Relaxed point defects in SnNbO4 (Cm)

Each is one defect in a periodic cell, named by the atoms that it adds and removes. Nearby atoms may have rearranged, and its site needn't be the most stable one. Unless it was free, the lattice is the bulk crystal's, which may come from another functional.

One interstitial Cu atom (CuNb12O48Sn12, charge +2, atomic moments summing to 0.8 μB), loosely relaxed in r2SCAN:
73
Lattice="6.3296 -5.7474 6.2455 6.3296 5.7474 6.2455 -6.8898 -5.7474 6.2954" pbc="T T T"
O 1.148 -1.946 2.958
Nb 1.748 -0.008 3.083
Sn -1.068 -1.928 3.172
O 3.558 -0.143 3.773
O 1.673 -3.9 5.185
O -0.981 -1.697 5.227
O 1.577 -0.071 5.161
O 3.505 1.915 5.639
O -2.659 -3.841 5.756
O 3.857 -1.886 5.89
Nb 3.442 0.043 6.031
Sn -0.277 -3.852 6.141
Nb 3.525 -3.823 6.057
Sn -0.186 0.037 6.343
Sn 6.275 1.93 6.274
O -1.871 -5.863 7.549
O -1.872 -1.822 7.546
O 4.881 0.359 7.504
O 4.91 3.469 7.491
O -4.462 -5.499 7.616
O 4.79 -3.888 7.559
O 2.208 -3.787 7.648
O 2.3 -0.017 7.633
O 7.471 -0.009 9.191
O 0.871 -5.762 9.256
O 5.902 -5.752 9.317
O -0.714 -3.821 9.27
O 0.872 -1.875 9.295
O 5.897 -1.944 9.273
Nb 8.073 -1.937 9.313
Nb 1.455 -7.662 9.354
Nb 1.446 -3.819 9.373
O 7.502 -3.848 9.402
Sn -1.382 -1.918 9.448
Nb 1.451 0.027 9.375
Sn 5.255 -0.027 9.419
Nb 8.071 1.899 9.406
Sn -1.385 -5.72 9.45
Sn 5.215 -3.844 9.491
O -0.741 -7.633 9.705
O 5.89 1.895 9.827
O 3.318 -7.583 10.02
O 9.88 -1.768 9.994
O 3.309 -0.103 10.032
O 3.247 -3.847 10.133
O 9.902 1.944 10.053
O 1.389 -7.91 11.354
O 1.175 -3.837 11.423
O 7.903 -1.879 11.397
O 1.38 0.332 11.372
O -1.273 -9.577 11.536
O -1.299 -5.51 11.481
O 5.34 -3.811 11.524
O -1.307 -2.135 11.473
O 5.338 -0.272 11.474
O 3.09 -1.918 12.138
O 10.197 -0.032 12.104
Nb 3.319 -7.638 12.223
O 3.166 -5.748 12.152
Nb 3.303 -0.042 12.235
Nb 9.771 -1.946 12.255
Sn -0.65 -7.579 12.433
Nb 3.104 -3.833 12.361
Sn 12.522 -0.043 12.447
Sn 6.154 -1.974 12.601
Cu 1.369 -9.58 12.7
O 1.857 -7.977 13.843
O 4.365 -3.782 13.846
O 1.789 -3.871 13.893
O 8.67 -1.855 13.867
O 7.152 -3.813 15.338
Sn 4.956 -3.816 15.73
O 5.588 -5.747 15.889

One interstitial Al atom (AlNb12O48Sn12, charge +3), loosely relaxed in r2SCAN:
73
Lattice="6.3296 -5.7474 6.2455 6.3296 5.7474 6.2455 -6.8898 -5.7474 6.2954" pbc="T T T"
O 1.105 -1.96 2.933
Nb 1.769 -0.109 2.98
Sn -1.109 -1.901 3.179
O 3.523 -0.2 3.752
O 1.495 0.082 5.115
O 1.619 -3.806 5.154
O -1.011 -1.828 5.218
O 3.081 1.9 5.714
O -2.814 -3.843 5.795
O 3.743 -1.918 5.819
Nb 3.517 -3.848 6.048
Nb 3.504 -0.052 6.037
Sn -0.313 -3.834 6.188
Sn 6.361 1.891 6.398
O -1.916 -5.87 7.548
O -4.477 -5.676 7.546
O 4.75 -3.83 7.527
O -1.917 -1.831 7.55
O 4.732 0.239 7.518
O 4.732 3.577 7.522
O 2.18 -3.865 7.622
O 2.227 -0.173 7.594
O -0.697 -3.853 9.234
Nb 8.102 -1.818 9.237
O 7.44 0.034 9.192
Nb 1.442 -7.669 9.306
O 0.857 -5.764 9.278
O 5.924 -5.723 9.253
O 5.928 -1.953 9.26
O 0.857 -1.945 9.273
Nb 1.443 -0.035 9.299
Nb 1.478 -3.852 9.356
O 7.741 -3.839 9.44
Sn 5.222 -0.027 9.421
Nb 8.02 1.912 9.442
Sn -1.397 -5.726 9.461
Sn 5.191 -3.838 9.45
Sn -1.397 -1.979 9.461
O -0.756 -7.648 9.692
O 5.844 1.909 9.715
O 3.275 -7.648 10.022
O 9.857 -1.738 10.003
O 3.276 -0.023 10.014
O 3.306 -3.841 10.11
O 9.893 1.887 10.051
Al 7.689 -3.844 11.304
O 1.357 -7.696 11.364
O 1.254 -3.862 11.447
O 5.876 -3.848 11.412
O 7.827 -2.021 11.364
O 1.364 -0.034 11.358
O -1.238 -9.599 11.518
O -1.412 -5.456 11.485
O -1.414 -2.255 11.487
O 5.313 -0.107 11.46
O 3.584 -5.693 12.057
O 3.586 -1.997 12.053
O 10.044 -0.027 12.08
Nb 3.198 -7.67 12.215
Nb 3.204 -0.012 12.209
Nb 9.836 -1.899 12.287
Sn -0.53 -7.673 12.393
Nb 3.03 -3.841 12.405
Sn -0.521 -0.036 12.376
Sn 5.825 -5.865 12.724
Sn 5.822 -1.814 12.726
O 1.851 -7.737 13.799
O 4.564 -3.852 13.77
O 8.551 -1.817 13.845
O 1.964 -3.821 13.952
O 7.163 -3.856 15.404
Sn 4.947 -3.854 15.717
O 5.576 -5.808 15.955

One interstitial Ni atom (Nb12NiO48Sn12, charge +2), loosely relaxed in r2SCAN:
73
Lattice="6.3296 -5.7474 6.2455 6.3296 5.7474 6.2455 -6.8898 -5.7474 6.2954" pbc="T T T"
O 1.147 -1.838 3.02
Sn -1.101 -1.867 3.197
Nb 1.71 0.015 3.256
O 3.562 -0.2 3.789
O 1.635 -3.876 5.175
O -1.039 -2.167 5.233
O 1.66 0.273 5.206
O -3.256 -3.781 5.771
O 3.817 1.92 5.822
O 3.753 -1.977 5.945
Nb 3.489 -3.872 6.021
Nb 3.524 -0.034 6.066
Sn -0.165 -3.786 6.356
Ni 6.933 -4.602 7.5
O -1.85 -1.96 7.518
O 4.784 4.088 7.523
O -2.025 -5.594 7.607
O -4.606 -5.384 7.627
O 5.099 -4.074 7.582
O 2.224 -0.147 7.614
O 4.762 0.031 7.558
O 2.48 -3.98 7.652
O 0.891 -5.788 9.11
O 0.799 -1.982 9.131
O 7.504 0.078 9.219
O -0.711 -7.69 9.324
Nb 1.452 -7.701 9.345
Nb 1.437 -3.877 9.318
O 7.433 -3.736 9.265
Nb 8.09 -1.825 9.326
Nb 1.473 -0.062 9.331
O 5.929 1.985 9.297
Nb 8.088 1.967 9.308
Sn -1.404 -2.022 9.413
Sn -1.39 -5.809 9.462
Sn 5.195 -3.74 9.541
Sn 5.226 0.101 9.48
O -0.737 -3.915 9.601
O 5.876 -1.808 9.594
O 5.834 -5.711 9.902
O 3.274 -7.65 10.016
O 9.894 -2.059 10.026
O 9.891 2.033 10.009
O 3.262 -3.609 10.071
O 3.256 0.026 10.071
O 1.279 -7.554 11.345
O 1.336 -3.997 11.321
O 7.982 -1.666 11.386
O 1.278 -0.283 11.366
O -1.235 -9.492 11.451
O -1.254 -5.872 11.501
O -1.204 -2.018 11.471
O 5.299 0.247 11.52
O 5.328 -3.664 11.561
O 3.572 -5.726 11.943
O 10.321 -0.016 11.854
O 3.386 -1.873 12.238
Nb 3.209 -7.616 12.257
Nb 3.201 -3.764 12.275
Nb 9.812 -1.958 12.306
Nb 3.109 0.098 12.344
Sn 5.939 -5.661 12.422
Sn -0.5 -3.931 12.5
Sn 6.104 -1.745 12.466
Sn -0.482 -7.663 12.567
O 4.425 -4.057 13.804
O 1.854 -3.74 13.845
O 8.535 -2.1 13.825
O 1.943 -7.475 13.879
O 7.177 -3.912 15.49
Sn 4.935 -3.831 15.665
O 5.515 -5.799 15.973
Sn 5.614 -5.857 18.224

One interstitial Ni atom (Nb12NiO48Sn12, charge +4, atomic moments summing to 1.9 μB), loosely relaxed in r2SCAN:
73
Lattice="6.3296 -5.7474 6.2455 6.3296 5.7474 6.2455 -6.8898 -5.7474 6.2954" pbc="T T T"
O 1.165 -1.921 3.073
Nb 1.726 0.012 3.091
Sn -1.036 -1.931 3.15
O 3.57 -0.14 3.74
O -1.075 -1.64 5.24
O 1.633 0.062 5.167
O 1.7 -3.877 5.305
O 3.866 1.914 5.589
O -2.916 -3.833 5.747
O 3.864 -1.887 5.905
Nb 3.495 -0.005 5.964
Nb 3.587 -3.834 6.131
Sn -0.33 -3.84 6.195
Sn 6.05 1.915 6.152
Sn -0.165 0.09 6.304
O 5.095 0.503 7.461
O 5.094 3.324 7.462
O -4.479 -5.429 7.618
O -1.989 -5.415 7.563
O 4.792 -3.841 7.626
O -1.993 -2.248 7.565
O 2.445 -0.024 7.597
Ni -3.247 -3.833 7.722
O 2.263 -3.817 7.731
O 0.872 -5.766 9.178
O 0.868 -1.893 9.184
Nb 1.452 -7.662 9.256
Nb 8.054 -1.931 9.336
Nb 1.45 0.002 9.257
O 7.489 -0.004 9.31
Sn -1.352 -5.759 9.426
O 5.888 -5.741 9.355
O -0.704 -3.831 9.423
Nb 1.447 -3.83 9.4
O 7.502 -3.835 9.393
Sn -1.353 -1.902 9.426
O 5.884 -1.93 9.358
Sn 5.293 0.009 9.395
O -0.731 -7.663 9.515
Sn 5.167 -3.836 9.568
Nb 8.054 1.913 9.582
O 5.888 1.914 9.934
O 3.333 -7.603 9.966
O 9.897 -1.778 9.983
O 3.332 -0.066 9.966
O 9.908 1.93 10.087
O 3.186 -3.835 10.297
O 1.372 -7.72 11.265
O 1.372 0.063 11.266
O 7.963 -1.983 11.411
O -1.233 -5.664 11.467
O 1.004 -3.826 11.519
O -1.236 -2.002 11.467
O 5.256 -0.277 11.486
O -1.198 -9.577 11.553
O 5.511 -3.836 11.554
Nb 3.241 -7.575 12.077
Nb 3.238 -0.092 12.076
O 10.206 -0.034 12.144
Nb 9.826 -1.912 12.207
O 3.138 -5.731 12.302
O 3.135 -1.936 12.3
Sn -0.459 -7.653 12.503
Sn 6.163 -2.013 12.547
Sn -0.464 -0.009 12.502
Nb 2.849 -3.834 12.569
O 8.776 -1.887 13.842
O 1.847 -7.99 13.863
O 1.473 -3.845 13.935
O 4.213 -3.829 13.907
O 7.18 -3.83 15.322
O 5.595 -5.743 15.763
Sn 4.957 -3.829 15.754

One interstitial Ni atom (Nb12NiO48Sn12), loosely relaxed in r2SCAN:
73
Lattice="6.3296 -5.7474 6.2455 6.3296 5.7474 6.2455 -6.8898 -5.7474 6.2954" pbc="T T T"
O 1.183 -1.909 2.959
Nb 1.73 0.046 3.143
Sn -1.064 -1.921 3.204
O 3.581 -0.017 3.808
O 1.601 -3.846 5.147
O 1.606 -0.01 5.145
O -0.954 -1.94 5.245
O -2.966 -3.837 5.831
O 3.676 -1.917 5.817
O 3.735 1.921 5.775
Nb 3.521 -0.001 6.034
Nb 3.515 -3.829 6.065
Sn -6.813 -5.745 6.299
Sn -0.193 -3.839 6.301
Sn -0.248 0.007 6.287
Ni -4.109 -3.883 7.459
O 4.777 0.023 7.537
O 4.775 3.812 7.544
O -1.823 -5.791 7.556
O -4.39 -5.742 7.64
O 2.212 -3.833 7.629
O 4.767 -3.82 7.566
O -1.848 -1.879 7.568
O 2.22 0.006 7.614
O 0.863 -5.743 9.222
O 0.857 -1.918 9.206
O 7.511 -0.007 9.195
Nb 1.478 -7.657 9.363
Nb 1.445 -3.83 9.373
O 7.33 -3.82 9.428
Nb 8.054 -1.939 9.41
Nb 1.474 -0.004 9.354
Sn 5.262 0.012 9.442
Nb 8.084 1.924 9.362
O -0.698 -7.671 9.499
Sn -1.369 -5.759 9.474
O 5.874 -5.76 9.495
O -0.743 -3.83 9.541
Sn 5.203 -3.831 9.489
Sn -1.37 -1.902 9.481
O 5.863 -1.898 9.524
O 5.921 1.918 9.467
O 3.31 -0.001 10.041
O 3.312 -7.667 10.051
O 3.265 -3.842 10.072
O 9.91 -1.878 10.059
O 9.909 1.922 10.058
O 1.343 -7.608 11.397
O 1.308 -3.815 11.401
O 7.937 -1.902 11.4
O 1.348 -0.074 11.387
O -1.228 -9.573 11.527
O -1.236 -5.784 11.511
O 5.339 -3.855 11.52
O -1.234 -1.884 11.517
O 5.377 0.037 11.484
O 3.441 -5.725 12.049
O 3.491 -1.955 12.031
O 10.026 0.005 12.069
Nb 3.261 -7.636 12.268
Nb 3.198 -3.839 12.335
Nb 9.852 -1.909 12.289
Nb 3.269 -0.046 12.252
Sn -0.536 -3.831 12.539
Sn 6.057 -1.933 12.529
Sn -0.485 -7.662 12.557
O 4.472 -3.832 13.84
O 1.921 -7.755 13.903
O 1.915 -3.835 13.888
O 8.546 -1.913 13.867
O 7.231 -3.832 15.506
Sn 4.967 -3.829 15.74
O 5.627 -5.737 15.76

One interstitial Ni atom (Nb12NiO48Sn12, charge +1, atomic moments summing to 1 μB), loosely relaxed in r2SCAN:
73
Lattice="6.3296 -5.7474 6.2455 6.3296 5.7474 6.2455 -6.8898 -5.7474 6.2954" pbc="T T T"
O 1.183 -1.923 2.992
Sn -1.081 -1.932 3.222
Nb 1.739 -0.039 3.197
O 3.585 -0.026 3.811
O 1.605 -3.845 5.129
O 1.598 0.052 5.149
O -0.974 -1.976 5.259
O 3.66 -1.911 5.801
O 3.71 1.916 5.808
O -3.117 -3.836 5.954
Nb 3.528 -3.83 6.04
Nb 3.537 0 6.069
Sn -0.172 -3.836 6.308
Ni -4.388 -3.845 7.537
O 4.778 -3.824 7.544
O -4.436 -5.796 7.64
O -1.879 -5.793 7.578
O 2.225 -3.831 7.613
O -1.881 -1.87 7.58
O 2.229 -0.016 7.628
O 4.793 -0.021 7.555
O 4.793 3.846 7.556
O 7.502 -3.833 9.126
O 0.873 -5.739 9.218
O 0.867 -1.921 9.205
O 7.508 0 9.229
Nb 1.473 -7.659 9.371
Nb 1.468 -3.83 9.351
Nb 8.067 -1.878 9.446
Nb 1.471 -0.004 9.368
O 5.928 1.915 9.445
Nb 8.097 1.914 9.351
O -0.697 -7.665 9.49
Sn -1.355 -5.753 9.484
O 5.902 -5.758 9.51
O -0.726 -3.832 9.512
Sn 5.234 -3.835 9.453
Sn -1.355 -1.911 9.485
O 5.897 -1.911 9.539
Sn 5.247 0.013 9.467
O 9.914 1.915 10.038
O 3.307 -7.737 10.074
O 3.293 -3.84 10.056
O 9.915 -1.881 10.057
O 3.305 0.067 10.071
O 1.34 -7.547 11.393
O 1.333 -3.811 11.397
O 7.931 -1.976 11.396
O 1.343 -0.132 11.39
O -1.241 -9.57 11.508
O -1.234 -5.756 11.52
O 5.401 -3.851 11.483
O -1.234 -1.918 11.521
O 5.353 0.072 11.503
O 3.493 -5.722 12.02
O 3.533 -1.946 12.008
O 10.009 -0.004 12.052
Nb 3.249 -7.611 12.284
Nb 3.208 -3.833 12.303
Nb 9.866 -1.915 12.314
Nb 3.248 -0.058 12.28
Sn -0.493 -7.654 12.549
Sn -0.498 -3.83 12.541
Sn 6.046 -1.95 12.541
Sn -0.498 -0.009 12.537
Sn 6.063 -5.724 12.551
O 4.502 -3.827 13.804
O 1.896 -7.643 13.889
O 1.939 -3.837 13.878
O 8.556 -1.896 13.875
O 7.222 -3.832 15.509
Sn 4.973 -3.829 15.722
O 5.628 -5.742 15.755

One interstitial Ni atom (Nb12NiO48Sn12, charge +3, atomic moments summing to 1 μB), loosely relaxed in r2SCAN:
73
Lattice="6.3296 -5.7474 6.2455 6.3296 5.7474 6.2455 -6.8898 -5.7474 6.2954" pbc="T T T"
O 1.114 -1.994 2.968
Nb 1.705 -0.048 3.045
Sn -1.103 -1.962 3.151
O 3.447 -0.058 3.888
O 1.68 -3.963 5.068
O -1.003 -1.784 5.197
O 1.295 -0.077 5.261
O 3.281 1.889 5.738
O -2.762 -3.795 5.941
Nb 3.557 -3.806 5.931
O 3.633 -1.877 5.908
Sn -0.231 -3.831 6.155
Nb 3.348 -0.005 6.17
Sn 6.351 1.91 6.416
O 4.752 -3.847 7.462
O -1.547 -1.407 7.51
O 4.763 3.504 7.497
O -1.871 -5.775 7.623
O 2.161 -3.826 7.552
O 4.611 0.221 7.61
O -4.41 -5.945 7.651
O 1.981 -0.01 7.653
O 7.501 -3.857 8.955
O 7.451 -0.021 9.107
O -0.705 -3.816 9.244
Nb 1.479 -7.626 9.283
O 5.862 -5.789 9.27
O 0.895 -5.716 9.301
Nb 1.499 -3.823 9.27
Nb 8.069 -1.948 9.269
Nb 8.046 1.875 9.345
Sn 5.215 -3.861 9.358
O 5.886 -1.951 9.399
O 0.898 -1.896 9.377
O -0.737 -7.616 9.518
Sn -1.338 -1.908 9.451
Nb 1.466 0.01 9.486
Sn 5.247 -0.043 9.48
Sn -1.427 -5.695 9.552
O 5.863 1.877 9.744
O 3.284 -7.774 10.02
O 3.298 -3.756 10.028
O 9.915 -1.892 9.988
O 9.952 1.942 9.99
O 3.305 -0.131 10.102
O 5.726 -3.93 11.339
O 7.903 -1.87 11.302
O 1.368 -7.541 11.403
Ni 7.734 -3.853 11.4
O -1.246 -9.434 11.496
O 1.268 -3.852 11.453
O -1.347 -2.247 11.499
O 5.354 -0.085 11.532
O 1.429 0.256 11.5
O -1.324 -5.575 11.576
O 3.608 -5.68 11.906
O 10.148 -0.025 12.055
Nb 3.179 -7.662 12.229
O 3.611 -2.008 12.181
Nb 9.888 -1.906 12.215
Nb 3.001 -3.836 12.275
Nb 3.258 -0.018 12.345
Sn -0.487 -7.586 12.499
Sn 5.705 -5.749 12.463
Sn 5.977 -1.88 12.63
O 4.89 -4.257 13.701
O 8.562 -1.752 13.828
O 2.127 -7.648 13.859
O 2.161 -3.849 13.937
O 7.211 -3.804 15.501
Sn 5.017 -3.835 15.667
O 5.64 -5.757 16.141
Sn 5.791 -5.655 18.648
